Relaxed structures: P-3m1 Co2AlSi2(0001) on R-3 ZnGeO3(0001)

7 cells of Co2AlSi2(0001) on 4 of ZnGeO3(0001), with [41-50] along [1-210]; the film is strained by −3.4% and −3.4% in the plane and +2.2% along its normal. The learned potential PET-MAD placed the film on the substrate, for up to three pairs of terminations. DFT then relaxed up to 6 Å on each side of the interface, with the rest of the substrate held and the rest of the film rigid, and the same atoms of each slab alone.

The strained slab of P-3m1 Co2AlSi2(0001) alone (21 Al, 42 Co and 42 Si atoms), relaxed in r2SCAN+rVV10:
105
Lattice="9.9309 0 0 -4.9655 8.6005 0 0 0 25.6" pbc="T T F"
Si 8.609 0.216 6.557
Si 2.224 1.444 6.557
Si 5.771 2.673 6.557
Si -0.613 3.902 6.557
Si 2.934 5.13 6.557
Si -3.451 6.359 6.557
Si 0.096 7.588 6.557
Co 4.345 1.034 7.313
Co 7.892 2.263 7.313
Co 1.508 3.491 7.313
Co 5.055 4.72 7.313
Co -1.329 5.949 7.313
Co 2.217 7.177 7.313
Co -4.167 8.406 7.313
Al 6.474 0.622 8.066
Al 0.09 1.851 8.066
Al 3.637 3.08 8.066
Al 7.183 4.308 8.067
Al 0.799 5.537 8.066
Al 4.346 6.766 8.067
Al -2.038 7.994 8.066
Co 8.604 0.212 8.912
Co 2.22 1.44 8.912
Co 5.767 2.669 8.912
Co -0.618 3.898 8.912
Co 2.929 5.126 8.912
Co -3.455 6.355 8.912
Co 0.092 7.584 8.912
Si 4.347 1.033 9.748
Si 7.894 2.261 9.748
Si 1.509 3.49 9.748
Si 5.056 4.719 9.748
Si -1.328 5.947 9.748
Si 2.219 7.176 9.748
Si -4.165 8.405 9.748
Si 8.603 0.215 11.167
Si 2.219 1.444 11.167
Si 5.765 2.672 11.167
Si -0.619 3.901 11.167
Si 2.928 5.13 11.167
Si -3.456 6.358 11.167
Si 0.091 7.587 11.167
Co 4.345 1.033 12.023
Co 7.891 2.262 12.023
Co 1.507 3.49 12.023
Co 5.054 4.719 12.023
Co -1.33 5.948 12.023
Co 2.216 7.176 12.023
Co -4.168 8.405 12.023
Al 6.473 0.623 12.799
Al 0.088 1.852 12.799
Al 3.635 3.081 12.799
Al 7.182 4.309 12.799
Al 0.798 5.538 12.799
Al 4.345 6.767 12.799
Al -2.04 7.995 12.799
Co 8.6 0.214 13.578
Co 2.216 1.442 13.578
Co 5.763 2.671 13.578
Co -0.622 3.9 13.578
Co 2.925 5.128 13.578
Co -3.459 6.357 13.578
Co 0.088 7.585 13.578
Si 4.343 1.034 14.427
Si 7.89 2.263 14.427
Si 1.506 3.491 14.427
Si 5.052 4.72 14.427
Si -1.332 5.948 14.427
Si 2.215 7.177 14.427
Si -4.169 8.406 14.427
Si 8.6 0.213 15.852
Si 2.216 1.442 15.852
Si 5.763 2.67 15.852
Si -0.622 3.899 15.852
Si 2.925 5.127 15.852
Si -3.459 6.356 15.852
Si 0.088 7.585 15.852
Co 4.344 1.032 16.669
Co 7.891 2.261 16.669
Co 1.507 3.489 16.669
Co 5.053 4.718 16.669
Co -1.331 5.947 16.669
Co 2.216 7.175 16.669
Co -4.168 8.404 16.669
Al 6.472 0.622 17.538
Al 0.087 1.851 17.538
Al 3.634 3.08 17.538
Al 7.181 4.308 17.538
Al 0.797 5.537 17.538
Al 4.344 6.766 17.538
Al -2.041 7.994 17.538
Co 8.601 0.213 18.269
Co 2.216 1.442 18.269
Co 5.763 2.671 18.269
Co -0.621 3.899 18.269
Co 2.926 5.128 18.269
Co -3.458 6.356 18.269
Co 0.088 7.585 18.269
Si 4.343 1.032 19.027
Si 7.89 2.261 19.027
Si 1.506 3.49 19.027
Si 5.053 4.718 19.027
Si -1.331 5.947 19.027
Si 2.215 7.176 19.027
Si -4.169 8.404 19.027
